Relaxed structures from a DFT study of S substituting for Al at the coincidence interface of NiAl(110) with bcc Ta(110)

They can include metastable forms and reference structures, such as a clean host or a free molecule. Learned potentials proposed many of the starting structures, and made any amorphous part.

A periodic cell (Al47Ni48STa36), relaxed in r2SCAN with the first 21 atoms held:
132
Lattice="8.5906 0 0 2.8635 8.0993 0 1.9081 0.719 25.8135" pbc="T T T"
Ta 4.364 1.773 21.035
Ta 7.228 1.773 21.035
Ta 10.091 1.773 21.035
Ta 4.667 7.039 21.037
Ta 7.531 7.039 21.037
Ta 10.395 7.039 21.037
Ta 3.089 4.404 21.104
Ta 5.953 4.404 21.104
Ta 8.816 4.404 21.104
Ni 4.522 8.462 23.332
Ni 7.386 8.462 23.332
Ni 10.249 8.462 23.332
Al 3.049 2.422 23.39
Al 5.913 2.422 23.39
Al 8.776 2.422 23.39
Ni 4.52 4.415 23.36
Ni 7.384 4.415 23.36
Ni 10.247 4.415 23.36
Al 5.99 6.406 23.39
Al 8.854 6.406 23.39
Al 11.718 6.406 23.39
Al 1.177 1.648 1.603
Al 4.041 1.648 1.606
Al 6.905 1.647 1.605
Ni 2.611 3.674 1.608
Ni 5.477 3.672 1.608
Ni 8.338 3.673 1.605
Al 4.048 5.698 1.609
Al 6.909 5.699 1.611
Al 9.772 5.699 1.609
Ni 5.475 7.724 1.601
Ni 8.338 7.723 1.602
Ni 11.205 7.722 1.601
Ni 2.607 1.635 3.625
Ni 5.476 1.633 3.627
Ni 8.342 1.632 3.624
Al 4.043 3.662 3.627
Al 6.91 3.663 3.628
Al 9.768 3.665 3.625
Ni 2.612 5.688 3.629
Ni 5.476 5.685 3.637
Ni 8.339 5.693 3.635
Al 4.045 7.708 3.628
Al 6.905 7.711 3.63
Al 9.772 7.711 3.627
Al 1.178 1.628 5.647
Al 4.032 1.627 5.641
Al 6.92 1.629 5.642
Ni 5.476 3.647 5.645
Ni 2.601 3.654 5.643
Ni 8.347 3.659 5.652
Al 4.043 5.676 5.658
Al 6.907 5.68 5.659
Al 9.771 5.683 5.656
Ni 5.468 7.704 5.658
Ni 8.339 7.713 5.653
Ni 11.209 7.701 5.654
Ni 5.478 1.627 7.624
Al 4.027 3.644 7.648
Ni 2.587 1.614 7.673
Ni 8.36 1.624 7.678
Al 6.92 3.648 7.662
Al 9.764 3.643 7.686
Ni 2.608 5.667 7.686
Ni 5.473 5.662 7.69
Ni 8.344 5.67 7.689
Al 4.047 7.692 7.702
Al 6.9 7.686 7.676
Al 9.783 7.688 7.673
Al 4.078 1.599 9.614
Al 6.87 1.611 9.627
Ni 5.457 3.641 9.632
Ni 2.623 3.603 9.659
Ni 8.312 3.606 9.7
Al 9.776 5.599 9.733
Al 4.022 5.663 9.704
Al 6.921 5.652 9.716
Ni 8.359 7.666 9.671
Ni 11.204 7.714 9.724
Al 9.765 1.637 9.796
Ni 5.487 7.7 9.751
Ni 2.961 1.573 11.675
Ni 5.449 1.598 11.712
Ni 7.942 1.582 11.714
Al 4 3.704 11.654
Al 6.805 3.689 11.681
Al 7.039 7.547 11.736
Al 4.047 7.574 11.719
Al 9.793 7.551 11.723
Ni 8.425 5.485 11.797
Ni 11.139 5.559 11.787
Ni 5.459 5.658 11.756
S 9.745 1.864 12.704
Ta 5.217 3.123 14.04
Ta 6.901 5.75 14.02
Ta 4.036 5.762 14.013
Ta 5.751 8.421 14.038
Ta 8.597 8.461 14.048
Ta 8.033 3.164 14.073
Ta 2.381 3.281 14.134
Ta 9.734 5.818 14.053
Ta 11.453 8.371 14.166
Ta 4.062 1.722 16.367
Ta 6.921 1.729 16.385
Ta 5.979 4.428 16.406
Ta 8.828 4.441 16.422
Ta 4.962 7.119 16.405
Ta 7.811 7.124 16.409
Ta 9.795 1.734 16.459
Ta 3.126 4.453 16.462
Ta 10.673 7.11 16.465
Ta 5.041 3.074 18.691
Ta 7.904 3.082 18.702
Ta 10.771 3.078 18.711
Ta 6.873 5.749 18.697
Ta 9.733 5.748 18.707
Ta 4.019 5.752 18.707
Ta 5.944 8.466 18.733
Ta 8.805 8.471 18.737
Ta 11.67 8.47 18.756
Ni 4.511 2.359 25.397
Ni 7.374 2.359 25.398
Ni 10.237 2.358 25.398
Al 5.952 4.406 25.4
Al 8.815 4.405 25.399
Al 11.679 4.406 25.399
Ni 4.53 6.454 25.402
Ni 7.395 6.454 25.399
Ni 10.256 6.454 25.401
Al 5.954 8.455 25.38
Al 8.816 8.456 25.381
Al 11.679 8.455 25.381

A periodic cell (Al47Ni48STa36), relaxed in r2SCAN with the first 21 atoms held:
132
Lattice="8.5906 0 0 2.8635 8.0993 0 1.9081 0.719 25.8135" pbc="T T T"
Ta 4.364 1.773 21.035
Ta 7.228 1.773 21.035
Ta 10.091 1.773 21.035
Ta 4.667 7.039 21.037
Ta 7.531 7.039 21.037
Ta 10.395 7.039 21.037
Ta 3.089 4.404 21.104
Ta 5.953 4.404 21.104
Ta 8.816 4.404 21.104
Ni 4.522 8.462 23.332
Ni 7.386 8.462 23.332
Ni 10.249 8.462 23.332
Al 3.049 2.422 23.39
Al 5.913 2.422 23.39
Al 8.776 2.422 23.39
Ni 4.52 4.415 23.36
Ni 7.384 4.415 23.36
Ni 10.247 4.415 23.36
Al 5.99 6.406 23.39
Al 8.854 6.406 23.39
Al 11.718 6.406 23.39
Al 1.178 1.709 1.605
Al 4.042 1.708 1.606
Al 6.906 1.708 1.603
Ni 2.614 3.733 1.612
Ni 5.477 3.733 1.61
Ni 8.338 3.735 1.611
Al 4.048 5.757 1.61
Al 6.909 5.758 1.609
Al 9.776 5.756 1.609
Ni 5.475 7.782 1.598
Ni 8.34 7.781 1.598
Ni 11.204 7.781 1.596
Ni 2.612 1.725 3.627
Ni 5.48 1.722 3.625
Ni 8.336 1.725 3.625
Al 4.047 3.753 3.635
Al 6.907 3.755 3.633
Al 9.77 3.753 3.633
Ni 2.613 5.778 3.634
Ni 5.477 5.786 3.636
Ni 8.34 5.782 3.627
Al 4.042 7.802 3.623
Al 6.908 7.802 3.621
Al 9.774 7.799 3.618
Al 1.168 1.745 5.643
Al 4.057 1.747 5.641
Al 6.909 1.746 5.647
Ni 5.476 7.827 5.639
Ni 8.35 7.818 5.634
Ni 11.195 7.814 5.643
Ni 2.613 3.76 5.66
Ni 5.483 3.77 5.666
Ni 8.332 3.771 5.662
Al 4.045 5.793 5.657
Al 6.909 5.796 5.657
Al 9.771 5.789 5.654
Ni 2.613 1.754 7.625
Al 6.926 7.837 7.646
Ni 5.501 1.769 7.675
Ni 8.317 1.758 7.678
Al 4.052 3.795 7.678
Al 6.904 3.79 7.706
Al 9.76 3.793 7.674
Ni 2.608 5.812 7.686
Ni 5.478 5.82 7.687
Ni 8.344 5.813 7.685
Al 4.031 7.834 7.659
Al 9.778 7.838 7.683
Al 4.011 1.788 9.618
Al 9.81 1.778 9.623
Ni 5.494 7.848 9.628
Ni 2.594 3.821 9.671
Ni 8.339 3.776 9.723
Al 4.03 5.841 9.714
Al 6.929 5.829 9.702
Al 9.767 5.89 9.73
Ni 8.331 7.887 9.659
Ni 11.227 7.886 9.697
Al 6.911 1.756 9.799
Ni 5.461 3.79 9.753
Ni 2.632 1.808 11.715
Ni 5.121 1.829 11.687
Ni 8.731 1.823 11.704
Al 6.905 3.93 11.715
Al 3.913 3.957 11.736
Al 9.749 3.951 11.72
Al 4.147 7.813 11.68
Al 6.951 7.795 11.655
Ni 5.49 5.841 11.752
Ni 8.404 5.942 11.785
Ni 11.118 6.018 11.794
S 6.936 1.545 12.708
Ta 2.361 3.064 14.048
Ta 5.212 3.101 14.037
Ta 9.805 5.707 14.048
Ta 4.048 5.779 14.018
Ta 6.912 5.762 14.011
Ta 5.741 8.403 14.04
Ta 8.573 8.229 14.14
Ta 11.518 8.358 14.076
Ta 8.095 3.146 14.16
Ta 4.061 1.689 16.363
Ta 9.794 1.683 16.386
Ta 3.126 4.399 16.4
Ta 5.974 4.403 16.395
Ta 4.959 7.092 16.413
Ta 10.699 7.081 16.428
Ta 6.923 1.681 16.459
Ta 8.857 4.41 16.455
Ta 7.812 7.065 16.471
Ta 5.04 3.068 18.689
Ta 7.907 3.064 18.709
Ta 10.77 3.061 18.69
Ta 4.013 5.731 18.697
Ta 6.866 5.728 18.707
Ta 9.743 5.732 18.709
Ta 5.945 8.459 18.736
Ta 11.672 8.453 18.747
Ta 8.804 8.453 18.758
Ni 4.511 2.382 25.398
Ni 7.374 2.381 25.398
Ni 10.238 2.383 25.397
Al 5.952 4.43 25.401
Al 8.815 4.43 25.4
Al 11.68 4.43 25.401
Ni 4.531 6.477 25.4
Ni 7.393 6.477 25.399
Ni 10.258 6.477 25.401
Al 5.953 8.48 25.379
Al 8.816 8.479 25.379
Al 11.68 8.48 25.378

A periodic cell (Al47Ni48STa36), relaxed in r2SCAN with the first 21 atoms held:
132
Lattice="8.5906 0 0 2.8635 8.0993 0 1.9081 0.719 25.8135" pbc="T T T"
Ta 4.364 1.773 21.035
Ta 7.228 1.773 21.035
Ta 10.091 1.773 21.035
Ta 4.667 7.039 21.037
Ta 7.531 7.039 21.037
Ta 10.395 7.039 21.037
Ta 3.089 4.404 21.104
Ta 5.953 4.404 21.104
Ta 8.816 4.404 21.104
Ni 4.522 8.462 23.332
Ni 7.386 8.462 23.332
Ni 10.249 8.462 23.332
Al 3.049 2.422 23.39
Al 5.913 2.422 23.39
Al 8.776 2.422 23.39
Ni 4.52 4.415 23.36
Ni 7.384 4.415 23.36
Ni 10.247 4.415 23.36
Al 5.99 6.406 23.39
Al 8.854 6.406 23.39
Al 11.718 6.406 23.39
Al 1.179 1.68 1.616
Al 4.043 1.68 1.615
Al 6.904 1.679 1.615
Ni 2.615 3.703 1.615
Ni 5.476 3.705 1.613
Ni 8.338 3.704 1.614
Al 4.047 5.73 1.61
Al 6.911 5.729 1.608
Al 9.775 5.728 1.609
Ni 5.478 7.753 1.604
Ni 8.34 7.752 1.603
Ni 11.201 7.754 1.605
Ni 2.617 1.683 3.646
Ni 8.335 1.678 3.646
Al 4.048 3.709 3.637
Al 6.905 3.708 3.636
Al 9.771 3.708 3.633
Ni 2.613 5.738 3.632
Ni 5.48 5.742 3.631
Ni 8.337 5.734 3.63
Al 4.045 7.76 3.628
Al 6.912 7.761 3.63
Al 9.768 7.759 3.631
Ni 5.476 1.681 3.65
Ni 8.333 3.715 5.649
Al 4.052 5.728 5.649
Al 9.766 5.75 5.649
Ni 5.484 7.765 5.642
Ni 11.202 7.763 5.646
Al 1.181 1.69 5.659
Al 4.042 1.692 5.68
Al 6.911 1.688 5.681
Ni 2.614 3.716 5.654
Ni 5.482 3.709 5.668
Al 6.909 5.739 5.663
Ni 8.336 7.771 5.66
Al 9.764 3.778 7.631
Al 4.053 7.711 7.626
Ni 2.602 1.697 7.725
Ni 5.477 1.695 7.715
Ni 8.353 1.696 7.728
Al 4.039 3.716 7.693
Al 6.913 3.719 7.694
Ni 2.613 5.745 7.669
Ni 5.483 5.719 7.694
Ni 8.335 5.771 7.693
Al 6.905 7.77 7.691
Al 9.778 7.774 7.69
S 9.775 1.69 9.488
Ni 2.549 3.658 9.715
Ni 5.467 3.711 9.722
Ni 8.38 3.655 9.709
Al 4.032 5.733 9.713
Al 6.909 5.75 9.716
Al 9.786 5.765 9.713
Ni 5.434 7.847 9.707
Ni 8.35 7.788 9.719
Ni 11.268 7.839 9.715
Al 4.082 1.699 9.765
Al 6.871 1.7 9.766
Al 3.99 3.744 11.728
Al 6.894 3.751 11.722
Al 6.924 7.754 11.722
Al 9.828 7.76 11.729
Ni 2.556 1.699 11.841
Ni 5.475 1.704 11.81
Ni 8.39 1.709 11.843
Al 9.723 3.812 11.773
Ni 5.481 5.709 11.757
Ni 8.336 5.795 11.759
Ni 11.206 5.753 11.772
Al 4.096 7.694 11.776
Ta 4.044 5.754 14.027
Ta 6.908 5.763 14.013
Ta 9.772 5.772 14.027
Ta 2.467 3.125 14.085
Ta 5.335 3.131 14.084
Ta 8.195 3.131 14.088
Ta 5.632 8.39 14.091
Ta 8.491 8.391 14.087
Ta 11.36 8.395 14.09
Ta 4.062 1.707 16.381
Ta 6.925 1.707 16.381
Ta 9.789 1.706 16.383
Ta 3.122 4.427 16.421
Ta 5.988 4.426 16.418
Ta 8.849 4.429 16.422
Ta 4.95 7.095 16.433
Ta 7.812 7.097 16.427
Ta 10.677 7.096 16.431
Ta 5.045 3.072 18.696
Ta 7.909 3.073 18.697
Ta 10.773 3.071 18.696
Ta 4.009 5.741 18.706
Ta 6.873 5.741 18.706
Ta 9.736 5.741 18.705
Ta 5.934 8.461 18.743
Ta 8.797 8.462 18.743
Ta 11.66 8.463 18.743
Ni 4.511 2.37 25.403
Ni 7.374 2.37 25.402
Ni 10.238 2.371 25.403
Al 5.952 4.417 25.403
Al 8.816 4.417 25.403
Al 11.68 4.418 25.404
Ni 4.531 6.466 25.4
Ni 7.394 6.465 25.399
Ni 10.258 6.466 25.399
Al 5.953 8.469 25.383
Al 8.816 8.469 25.382
Al 11.68 8.469 25.382

A periodic cell (Al47Ni48STa36), relaxed in r2SCAN with the first 21 atoms held:
132
Lattice="8.5906 0 0 2.8635 8.0993 0 1.9081 0.719 25.8135" pbc="T T T"
Ta 4.364 1.773 21.035
Ta 7.228 1.773 21.035
Ta 10.091 1.773 21.035
Ta 4.667 7.039 21.037
Ta 7.531 7.039 21.037
Ta 10.395 7.039 21.037
Ta 3.089 4.404 21.104
Ta 5.953 4.404 21.104
Ta 8.816 4.404 21.104
Ni 4.522 8.462 23.332
Ni 7.386 8.462 23.332
Ni 10.249 8.462 23.332
Al 3.049 2.422 23.39
Al 5.913 2.422 23.39
Al 8.776 2.422 23.39
Ni 4.52 4.415 23.36
Ni 7.384 4.415 23.36
Ni 10.247 4.415 23.36
Al 5.99 6.406 23.39
Al 8.854 6.406 23.39
Al 11.718 6.406 23.39
Al 1.178 1.678 1.615
Al 4.041 1.679 1.614
Al 6.905 1.678 1.615
Ni 2.61 3.703 1.614
Ni 5.478 3.703 1.611
Ni 8.338 3.703 1.613
Al 4.047 5.728 1.609
Al 6.911 5.728 1.609
Al 9.772 5.728 1.61
Ni 5.478 7.752 1.603
Ni 8.338 7.754 1.604
Ni 11.202 7.75 1.603
Ni 2.612 1.682 3.646
Ni 5.475 1.68 3.645
Ni 8.338 1.675 3.645
Al 4.047 3.709 3.63
Al 6.908 3.708 3.637
Al 9.766 3.708 3.637
Ni 2.611 5.735 3.631
Ni 5.48 5.737 3.632
Ni 8.337 5.736 3.636
Al 4.047 7.757 3.626
Al 6.908 7.758 3.633
Al 9.768 7.756 3.63
Ni 2.619 3.709 5.649
Ni 11.208 7.766 5.641
Al 1.182 1.685 5.664
Al 4.043 1.688 5.668
Al 6.906 1.69 5.664
Ni 5.471 3.71 5.659
Ni 8.335 3.704 5.67
Al 4.046 5.738 5.652
Al 6.91 5.737 5.666
Al 9.768 5.737 5.657
Ni 5.472 7.767 5.657
Ni 8.339 7.769 5.66
Ni 2.641 5.742 7.634
Ni 2.614 1.679 7.697
Ni 5.47 1.688 7.694
Ni 8.343 1.712 7.692
Al 4.037 3.715 7.691
Al 6.889 3.713 7.686
Al 9.792 3.696 7.663
Ni 5.467 5.742 7.677
Ni 8.346 5.743 7.693
Al 4.038 7.767 7.689
Al 6.902 7.766 7.684
Al 9.797 7.793 7.664
Al 4.049 1.686 9.737
Al 6.903 1.702 9.737
Al 9.773 1.706 9.738
Ni 2.631 3.662 9.716
Ni 5.46 3.694 9.721
Ni 8.329 3.703 9.724
Al 6.809 5.746 9.711
S 9.411 5.724 9.713
Al 4.013 5.752 9.712
Ni 5.481 7.802 9.721
Ni 8.359 7.78 9.719
Ni 11.241 7.852 9.718
Al 4.002 3.757 11.73
Al 6.862 3.756 11.741
Ni 8.354 5.751 11.74
Al 4.078 7.75 11.732
Al 6.942 7.745 11.74
Ni 2.614 1.695 11.795
Ni 5.469 1.705 11.794
Ni 8.339 1.714 11.795
Al 9.756 3.741 11.759
Ni 5.472 5.753 11.767
Ni 11.236 5.757 11.82
Al 9.831 7.768 11.756
Ta 4.038 5.763 14.019
Ta 6.919 5.759 14.006
Ta 9.764 5.765 14.016
Ta 2.479 3.119 14.096
Ta 5.337 3.135 14.086
Ta 8.201 3.119 14.091
Ta 5.626 8.384 14.089
Ta 8.489 8.408 14.093
Ta 11.356 8.397 14.096
Ta 4.063 1.705 16.383
Ta 6.926 1.706 16.385
Ta 9.791 1.704 16.385
Ta 3.124 4.427 16.421
Ta 5.989 4.428 16.419
Ta 8.852 4.426 16.418
Ta 4.952 7.095 16.43
Ta 7.815 7.094 16.427
Ta 10.677 7.095 16.429
Ta 5.046 3.072 18.696
Ta 7.909 3.072 18.697
Ta 10.774 3.071 18.697
Ta 4.01 5.74 18.707
Ta 6.874 5.74 18.706
Ta 9.737 5.74 18.705
Ta 5.934 8.46 18.743
Ta 8.797 8.461 18.745
Ta 11.661 8.462 18.745
Ni 4.51 2.37 25.403
Ni 7.374 2.37 25.403
Ni 10.238 2.37 25.403
Al 5.951 4.417 25.403
Al 8.816 4.417 25.402
Al 11.679 4.417 25.403
Ni 4.53 6.466 25.4
Ni 7.395 6.465 25.399
Ni 10.257 6.466 25.398
Al 5.953 8.468 25.382
Al 8.816 8.468 25.382
Al 11.68 8.468 25.382

A periodic cell (Al47Ni48STa36), relaxed in r2SCAN with the first 21 atoms held:
132
Lattice="8.5906 0 0 2.8635 8.0993 0 1.9081 0.719 25.8135" pbc="T T T"
Ta 4.364 1.773 21.035
Ta 7.228 1.773 21.035
Ta 10.091 1.773 21.035
Ta 4.667 7.039 21.037
Ta 7.531 7.039 21.037
Ta 10.395 7.039 21.037
Ta 3.089 4.404 21.104
Ta 5.953 4.404 21.104
Ta 8.816 4.404 21.104
Ni 4.522 8.462 23.332
Ni 7.386 8.462 23.332
Ni 10.249 8.462 23.332
Al 3.049 2.422 23.39
Al 5.913 2.422 23.39
Al 8.776 2.422 23.39
Ni 4.52 4.415 23.36
Ni 7.384 4.415 23.36
Ni 10.247 4.415 23.36
Al 5.99 6.406 23.39
Al 8.854 6.406 23.39
Al 11.718 6.406 23.39
Al 1.143 1.612 1.614
Al 4.009 1.611 1.616
Al 6.87 1.611 1.616
Ni 2.58 3.634 1.614
Ni 5.441 3.637 1.614
Ni 8.303 3.633 1.614
Al 4.012 5.663 1.613
Al 6.876 5.663 1.615
Al 9.741 5.661 1.614
Ni 5.441 7.69 1.612
Ni 8.306 7.685 1.614
Ni 11.169 7.687 1.606
Ni 2.559 1.576 3.643
Ni 5.425 1.571 3.647
Ni 8.289 1.582 3.645
Al 3.994 3.604 3.638
Al 6.853 3.608 3.636
Al 9.722 3.608 3.633
Ni 2.565 5.631 3.64
Ni 5.419 5.634 3.639
Ni 8.292 5.632 3.641
Al 3.987 7.657 3.639
Al 6.855 7.654 3.64
Al 9.728 7.656 3.64
Al 1.109 1.559 5.673
Al 3.97 1.552 5.669
Al 6.848 1.562 5.668
Ni 2.542 3.571 5.657
Ni 5.404 3.575 5.664
Ni 8.276 3.601 5.652
Al 3.972 5.605 5.672
Al 6.832 5.611 5.656
Al 9.717 5.612 5.663
Ni 5.392 7.632 5.659
Ni 8.284 7.638 5.66
Ni 11.142 7.642 5.684
Ni 2.508 1.527 7.705
Ni 5.399 1.535 7.681
Ni 8.26 1.545 7.702
Al 3.951 3.546 7.683
Al 6.826 3.555 7.677
Al 9.68 3.553 7.687
Ni 2.529 5.559 7.702
Ni 5.39 5.574 7.692
Ni 8.259 5.591 7.653
Al 3.94 7.597 7.737
Al 6.821 7.606 7.663
Al 9.723 7.601 7.715
Ni 8.232 7.575 9.622
Al 3.943 1.499 9.711
Al 6.758 1.46 9.733
Ni 2.492 3.513 9.718
Ni 5.368 3.511 9.685
Ni 8.221 3.454 9.697
Al 6.838 5.529 9.701
Al 9.622 5.538 9.704
Al 3.972 5.555 9.716
Ni 5.434 7.58 9.705
Al 9.658 1.46 9.754
Ni 11.083 7.544 9.887
Al 6.744 3.458 11.708
Al 9.611 3.451 11.725
Al 3.896 3.58 11.723
Ni 8.195 5.333 11.747
Ni 11.066 5.467 11.661
Al 7.072 7.482 11.704
Ni 8.088 1.443 11.773
Ni 2.537 1.536 11.773
Ni 5.24 1.573 11.781
Ni 5.448 5.465 11.755
Al 4.324 7.534 11.79
S 10.574 7.434 12.41
Ta 9.742 5.703 14.043
Ta 4.037 5.76 14.014
Ta 6.909 5.767 14.015
Ta 8.879 8.484 13.993
Ta 3.189 0.418 14.059
Ta 2.353 3.141 14.105
Ta 5.208 3.121 14.085
Ta 8.065 3.135 14.093
Ta 8.979 0.465 14.177
Ta 4.156 1.73 16.403
Ta 7.006 1.73 16.39
Ta 9.894 1.747 16.447
Ta 3.16 4.443 16.418
Ta 6.02 4.437 16.41
Ta 8.875 4.439 16.422
Ta 5.041 7.126 16.394
Ta 7.903 7.134 16.374
Ta 10.758 7.125 16.416
Ta 5.075 3.081 18.703
Ta 7.932 3.083 18.705
Ta 10.8 3.088 18.712
Ta 4.045 5.748 18.695
Ta 6.906 5.756 18.688
Ta 9.766 5.757 18.696
Ta 5.988 8.466 18.738
Ta 8.851 8.47 18.73
Ta 11.713 8.467 18.749
Ni 4.494 2.343 25.402
Ni 7.357 2.344 25.402
Ni 10.22 2.343 25.402
Al 5.934 4.389 25.403
Al 8.798 4.39 25.403
Al 11.661 4.389 25.404
Ni 4.513 6.438 25.402
Ni 7.377 6.44 25.402
Ni 10.24 6.439 25.404
Al 5.936 8.44 25.384
Al 8.799 8.44 25.387
Al 11.661 8.44 25.385

A periodic cell (Al47Ni48STa36), relaxed in r2SCAN with the first 21 atoms held:
132
Lattice="8.5906 0 0 2.8635 8.0993 0 1.9081 0.719 25.8135" pbc="T T T"
Ta 4.364 1.773 21.035
Ta 7.228 1.773 21.035
Ta 10.091 1.773 21.035
Ta 4.667 7.039 21.037
Ta 7.531 7.039 21.037
Ta 10.395 7.039 21.037
Ta 3.089 4.404 21.104
Ta 5.953 4.404 21.104
Ta 8.816 4.404 21.104
Ni 4.522 8.462 23.332
Ni 7.386 8.462 23.332
Ni 10.249 8.462 23.332
Al 3.049 2.422 23.39
Al 5.913 2.422 23.39
Al 8.776 2.422 23.39
Ni 4.52 4.415 23.36
Ni 7.384 4.415 23.36
Ni 10.247 4.415 23.36
Al 5.99 6.406 23.39
Al 8.854 6.406 23.39
Al 11.718 6.406 23.39
Al 1.211 1.741 1.618
Al 4.072 1.741 1.617
Al 6.938 1.74 1.616
Ni 2.644 3.77 1.623
Ni 5.509 3.764 1.621
Ni 8.372 3.767 1.616
Al 4.079 5.789 1.614
Al 6.943 5.789 1.611
Al 9.805 5.791 1.613
Ni 5.509 7.811 1.605
Ni 8.37 7.814 1.605
Ni 11.237 7.814 1.605
Ni 5.526 1.777 3.646
Ni 8.387 1.77 3.648
Al 4.094 3.804 3.646
Al 6.961 3.801 3.645
Al 9.812 3.802 3.646
Ni 2.658 5.833 3.638
Ni 5.531 5.832 3.636
Ni 8.384 5.834 3.638
Al 4.096 7.851 3.631
Al 6.956 7.855 3.633
Al 9.817 7.851 3.628
Ni 2.66 1.781 3.65
Ni 11.262 7.865 5.646
Al 1.237 1.806 5.67
Al 4.114 1.815 5.671
Al 6.974 1.807 5.674
Ni 2.665 3.828 5.668
Ni 5.556 3.834 5.668
Ni 8.397 3.824 5.692
Al 4.116 5.854 5.654
Al 6.976 5.86 5.67
Al 9.823 5.853 5.662
Ni 5.544 7.889 5.657
Ni 8.405 7.893 5.651
Ni 2.684 1.839 7.684
Ni 5.576 1.846 7.709
Ni 8.414 1.829 7.705
Al 4.126 3.866 7.666
Al 7.006 3.877 7.739
Al 9.816 3.872 7.716
Ni 2.689 5.883 7.651
Ni 5.557 5.899 7.689
Ni 8.418 5.912 7.7
Al 4.121 7.918 7.675
Al 6.996 7.926 7.681
Al 9.858 7.919 7.685
Ni 2.714 3.904 9.625
Al 1.323 1.92 9.736
Al 4.139 1.881 9.714
Ni 5.514 3.898 9.708
Al 6.973 5.926 9.715
Al 9.914 5.942 9.701
Al 4.109 5.951 9.7
Ni 5.576 7.971 9.684
Ni 8.454 7.968 9.717
Ni 11.315 8.027 9.696
Al 7.014 1.919 9.758
Ni 8.451 3.934 9.88
Al 3.878 4.006 11.702
Ni 8.47 6.015 11.658
Ni 11.338 6.151 11.743
Al 7.05 7.905 11.724
Al 4.201 8.027 11.711
Al 9.922 8.032 11.727
Ni 2.841 1.816 11.784
Ni 5.542 1.856 11.778
Ni 8.58 1.944 11.776
Al 6.629 3.956 11.792
Ni 5.497 6.021 11.754
S 8.97 4.054 12.409
Ta 2.07 3.026 13.992
Ta 4.03 5.749 14.015
Ta 6.9 5.759 14.018
Ta 9.784 5.816 14.043
Ta 4.898 2.997 14.063
Ta 5.737 8.39 14.088
Ta 8.591 8.377 14.108
Ta 11.469 8.371 14.098
Ta 7.697 2.943 14.182
Ta 3.958 1.674 16.4
Ta 6.812 1.654 16.446
Ta 9.697 1.674 16.385
Ta 3.028 4.38 16.366
Ta 5.891 4.388 16.387
Ta 8.763 4.392 16.41
Ta 4.907 7.075 16.421
Ta 7.768 7.07 16.426
Ta 10.644 7.07 16.433
Ta 4.989 3.069 18.692
Ta 7.852 3.065 18.699
Ta 10.714 3.064 18.683
Ta 3.97 5.718 18.695
Ta 6.832 5.725 18.703
Ta 9.701 5.719 18.703
Ta 5.901 8.443 18.745
Ta 11.636 8.442 18.749
Ta 8.764 8.437 18.76
Ni 4.527 2.393 25.404
Ni 7.389 2.395 25.404
Ni 10.255 2.396 25.404
Al 5.968 4.443 25.407
Al 8.832 4.443 25.405
Al 11.697 4.443 25.405
Ni 4.546 6.489 25.402
Ni 7.41 6.488 25.4
Ni 10.273 6.489 25.4
Al 5.97 8.493 25.383
Al 8.832 8.493 25.383
Al 11.697 8.494 25.384
